Relaxed crystal structures

SrSO4 (P6222), relaxed in r2SCAN:
{"group": "P6_222", "cell": {"a": 7.32, "c": 6.514}, "sites": [["Sr", "3c", 0.5, 0, 0], ["S", "3d", 0.5, 0, 0.5], ["O", "12k", 0.4503, 0.1317, 0.3644]]}

SrCrO4 (P6222), relaxed in r2SCAN:
{"group": "P6_222", "cell": {"a": 7.555, "c": 6.69}, "sites": [["Sr", "3c", 0.5, 0, 0], ["Cr", "3d", 0.5, 0, 0.5], ["O", "12k", 0.4477, 0.1408, 0.3526]]}
